Relaxed point defects in As2Ga4O9 (Pbam)

Each is one defect in a periodic cell, named by the atoms that it adds and removes. Nearby atoms may have rearranged, and its site needn't be the most stable one. Unless it was free, the lattice is the bulk crystal's, which may come from another functional.

N in place of one O atom (As8Ga16NO35, charge -1), relaxed in r2SCAN:
60
Lattice="7.901 0 5.7715 -7.901 0 5.7715 0 -8.0972 5.7715" pbc="T T T"
Ga 1.207 -1.298 2.878
O 2.985 -0.841 2.871
O -0.016 -0.01 2.878
Ga 0.021 -4.065 4.322
Ga 3.936 -0.035 4.321
O 1.152 -2.378 4.416
O -2.769 -1.616 4.422
As 1.567 -6.383 5.767
N 1.227 -4.607 5.768
O -1.2 -3.312 5.765
As 2.352 -2.647 5.768
As -1.529 -1.551 5.769
As 6.375 -1.56 5.769
O -5.07 -0.732 5.767
O 2.819 -0.692 5.767
O 2.842 -6.424 7.121
O -1.196 -5.689 7.107
O -6.728 -2.408 7.102
O 1.149 -2.376 7.115
O 5.141 -1.661 7.108
O -2.771 -1.619 7.113
Ga 0.018 -4.068 7.212
Ga 3.935 -0.035 7.213
O -2.986 -7.274 8.63
Ga -1.212 -6.795 8.643
Ga -5.152 -5.347 8.639
O -6.944 -4.92 8.629
O -3.983 -4.005 8.604
O -0.962 -3.234 8.645
Ga -2.733 -2.742 8.64
Ga 2.749 -5.348 8.667
O 0.957 -4.919 8.678
O 3.918 -4.006 8.718
O 6.939 -3.232 8.662
Ga 5.167 -2.742 8.668
Ga 1.207 -1.299 8.655
O 2.984 -0.841 8.665
O -0.016 -0.01 8.654
Ga -3.955 -8.084 10.069
Ga 0.002 -4.062 10.074
O 2.788 -6.455 10.207
O -5.055 -6.421 10.188
O -1.195 -5.697 10.199
O 6.708 -5.693 10.203
O 1.174 -2.41 10.202
O -2.758 -1.659 10.2
O -2.813 -7.374 11.541
O 5.11 -7.395 11.54
As 1.552 -6.577 11.538
As -2.432 -5.604 11.538
As 5.47 -5.617 11.537
O 1.123 -4.786 11.54
O -1.129 -3.339 11.539
As 2.423 -2.494 11.538
O 2.786 -6.455 12.872
O -1.198 -5.692 12.882
Ga -3.955 -8.083 13.01
Ga 0.001 -4.063 13.005
O -2.985 -7.275 14.447
Ga -1.211 -6.794 14.435

N in place of one O atom (As8Ga16NO35, charge +1, atomic moments summing to 1.3 μB), relaxed in r2SCAN:
60
Lattice="7.901 0 5.7715 -7.901 0 5.7715 0 -8.0972 5.7715" pbc="T T T"
Ga 1.322 -1.472 2.885
O 3.024 -0.864 2.886
Ga -0.006 -4.061 4.308
Ga -3.969 -0.001 4.312
O -2.761 -1.621 4.425
O 1.197 -2.439 4.46
O 1.132 -4.774 5.778
O -1.133 -3.319 5.766
As 2.448 -2.511 5.808
As 6.374 -1.55 5.773
As -1.527 -1.549 5.771
O -5.079 -0.735 5.776
O 2.822 -0.733 5.768
O 2.76 -6.473 7.119
O -1.201 -5.652 7.084
O -6.706 -2.438 7.081
O 1.189 -2.416 7.118
O -2.76 -1.633 7.106
O 5.141 -1.62 7.121
Ga 0.005 -4.032 7.236
Ga 3.933 -0.001 7.233
N -0.001 -8.096 8.655
O -3.025 -7.231 8.659
Ga -1.323 -6.622 8.657
Ga -5.16 -5.355 8.658
Ga 2.746 -5.352 8.658
O -6.945 -4.89 8.657
O 0.934 -4.945 8.656
O -3.948 -4.05 8.662
O 3.948 -4.046 8.66
O -0.956 -3.203 8.658
O 6.966 -3.149 8.658
Ga -2.742 -2.74 8.658
Ga 5.154 -2.743 8.658
Ga 1.203 -1.299 8.658
O 2.99 -0.848 8.658
Ga 3.967 -8.093 10.083
Ga 0.006 -4.034 10.079
O -5.144 -6.462 10.21
O 2.757 -6.475 10.195
O -1.194 -5.659 10.234
O 6.711 -5.678 10.197
O 1.192 -2.42 10.195
O -2.761 -1.633 10.212
O -2.824 -7.36 11.54
O 5.078 -7.36 11.548
As -6.376 -6.544 11.545
As 1.525 -6.544 11.543
As 5.45 -5.581 11.506
O 1.132 -4.774 11.538
O -1.133 -3.32 11.549
As 2.448 -2.513 11.508
As -2.45 -5.582 11.578
O 2.76 -6.46 12.875
O -1.194 -5.674 12.892
Ga -3.934 -8.093 13.004
Ga -0.007 -4.061 13.007
O -0.001 -8.096 14.431
O -2.992 -7.245 14.43
Ga -1.204 -6.796 14.429

N in place of one O atom (As8Ga16NO35, atomic moments summing to 0.7 μB), relaxed in r2SCAN:
60
Lattice="7.901 0 5.7715 -7.901 0 5.7715 0 -8.0972 5.7715" pbc="T T T"
Ga 1.218 -1.275 2.853
O 2.999 -0.836 2.892
Ga 0.005 -4.055 4.311
Ga -3.929 -0.011 4.306
Ga 3.981 -0.026 4.312
O 1.12 -2.323 4.426
O -2.775 -1.646 4.438
As 1.649 -6.406 5.776
As -2.435 -5.596 5.78
N 1.205 -4.656 5.781
O -1.175 -3.322 5.78
As -5.462 -2.498 5.782
As 2.293 -2.504 5.782
As -1.529 -1.558 5.776
O 2.838 -0.761 5.778
O -5.082 -0.714 5.778
O 2.853 -6.445 7.13
O -1.2 -5.662 7.113
O -6.704 -2.426 7.115
O 1.113 -2.317 7.127
O -2.762 -1.631 7.123
O 5.153 -1.646 7.113
Ga 0.003 -4.056 7.248
Ga 3.979 -0.025 7.244
Ga -3.928 -0.007 7.25
O 0.005 -8.086 8.49
Ga -1.189 -6.784 8.645
Ga -5.145 -5.351 8.639
O -4.006 -3.988 8.621
O 3.887 -3.981 8.597
O -2.966 -7.261 8.658
Ga 2.755 -5.348 8.684
O -6.936 -4.917 8.65
O 0.964 -4.917 8.682
O -0.962 -3.226 8.67
O 6.937 -3.23 8.661
Ga -2.737 -2.748 8.661
Ga 5.165 -2.748 8.661
Ga 1.219 -1.278 8.705
O 3.001 -0.84 8.665
Ga 0.014 -4.058 10.085
O 2.803 -6.463 10.218
O -5.038 -6.435 10.2
O -1.15 -5.718 10.219
O 6.703 -5.663 10.219
O 1.202 -2.432 10.212
O -2.76 -1.66 10.218
O -2.798 -7.398 11.549
O 5.096 -7.388 11.55
As 1.554 -6.549 11.546
As -2.396 -5.626 11.55
As -1.507 -1.559 11.549
O 1.159 -4.781 11.552
O -1.112 -3.345 11.552
O 2.789 -6.478 12.883
O -1.15 -5.719 12.883
Ga 0.014 -4.059 13.017
O -2.962 -7.262 14.443
Ga -1.186 -6.783 14.457
O 0.018 -8.078 14.622

N in place of one O atom (As8Ga16NO35, charge +3), loosely relaxed in r2SCAN:
60
Lattice="7.901 0 5.7715 -7.901 0 5.7715 0 -8.0972 5.7715" pbc="T T T"
O -0.907 -3.031 2.869
Ga 1.171 -1.303 2.899
O 2.98 -0.822 2.891
Ga -0.047 -3.96 4.247
Ga 3.908 -0.094 4.365
O 1.189 -2.402 4.452
O -2.768 -1.567 4.497
O 0.996 -4.862 5.598
As -2.407 -5.626 5.845
O -1.149 -3.303 5.767
As 2.448 -2.55 5.764
As -1.486 -1.529 5.786
As 6.392 -1.439 5.804
O 2.803 -0.774 5.818
O -5.137 -0.695 5.811
O 2.235 -6.456 7.095
O -1.078 -5.766 7.109
Ga 0.028 -4.106 7.117
O 1.209 -2.54 7.143
O -6.724 -2.4 7.102
O 5.144 -1.527 7.115
O -2.676 -1.636 7.195
Ga -3.91 -0.16 7.244
N 1.936 -5.557 7.893
O 4.01 -3.876 8.546
O 4.718 -7.013 8.646
O -6.977 -4.89 8.635
O -0.844 -3.408 8.637
Ga 1.179 -1.334 8.635
O 0.154 -7.927 8.734
O -3.032 -7.22 8.7
Ga -1.251 -6.839 8.712
Ga -5.164 -5.285 8.652
Ga -2.655 -2.809 8.693
Ga 5.222 -2.565 8.674
O 2.956 -0.847 8.684
O -3.906 -4.049 8.85
O -0.061 -0.007 8.768
Ga 3.581 -5.47 9.085
Ga -4.009 -8.074 10.108
O -5.245 -6.475 10.175
O -1.176 -5.671 10.23
O 6.6 -5.624 10.153
Ga -0.12 -3.973 10.238
O 1.16 -2.467 10.18
O -2.674 -1.57 10.154
O 2.778 -6.519 10.346
As -6.76 -6.633 11.083
O 5.082 -7.383 11.548
As -2.463 -5.553 11.548
O 1.107 -4.765 11.495
As 2.405 -2.497 11.543
O -2.933 -7.321 11.615
As 1.486 -6.553 11.62
O -1.198 -3.257 11.605
O 2.743 -6.434 12.927
O -1.232 -5.633 12.896
Ga 3.904 -8.069 13.044
Ga -0.018 -4.007 13.024
Ga -1.246 -6.767 14.398

N in place of one O atom (As8Ga16NO35, charge +2, atomic moments summing to 0.7 μB), loosely relaxed in r2SCAN:
60
Lattice="7.901 0 5.7715 -7.901 0 5.7715 0 -8.0972 5.7715" pbc="T T T"
O -0.887 -3.056 2.868
Ga 1.182 -1.31 2.909
O 2.983 -0.825 2.896
Ga -0.035 -3.978 4.255
Ga 3.913 -0.056 4.35
O 1.231 -2.43 4.442
O -2.74 -1.55 4.5
O 1.039 -4.846 5.556
As -2.377 -5.627 5.848
O -1.107 -3.318 5.794
As 2.467 -2.547 5.771
As -1.46 -1.543 5.806
As 6.382 -1.439 5.805
O 2.815 -0.761 5.805
O -5.123 -0.684 5.795
O 2.054 -6.525 7.137
O -1.027 -5.824 7.088
O 1.235 -2.519 7.137
O -6.718 -2.386 7.095
O 5.136 -1.545 7.122
Ga 0.156 -4.181 7.161
O -2.701 -1.637 7.181
Ga -3.933 -0.134 7.239
N 1.741 -5.438 7.914
O 4.678 -6.978 8.609
O -6.956 -4.898 8.619
O -0.826 -3.422 8.615
Ga 1.152 -1.307 8.621
O -0.216 -0.115 8.618
O -3.018 -7.221 8.678
Ga -1.23 -6.844 8.703
Ga -5.143 -5.293 8.674
O 4.004 -3.836 8.703
Ga -2.63 -2.8 8.672
Ga 5.252 -2.576 8.698
O 2.919 -0.789 8.685
O -3.877 -4.051 8.813
O 0.008 -8.091 8.941
Ga 3.391 -5.444 8.956
Ga -3.982 -8.061 10.099
O 6.607 -5.63 10.146
O -5.151 -6.437 10.215
O -1.181 -5.663 10.223
Ga -0.116 -3.97 10.222
O 1.152 -2.439 10.174
O -2.676 -1.569 10.15
O 2.807 -6.494 10.355
As -6.664 -6.618 11.173
O 5.094 -7.391 11.537
As -2.46 -5.556 11.549
O 1.114 -4.751 11.478
As 2.407 -2.483 11.527
O -2.904 -7.323 11.615
As 1.506 -6.546 11.608
O -1.188 -3.255 11.597
O 2.755 -6.422 12.923
O -1.221 -5.624 12.891
Ga 3.904 -8.066 13.037
Ga 0.002 -4.012 13.016
Ga -1.27 -6.762 14.396
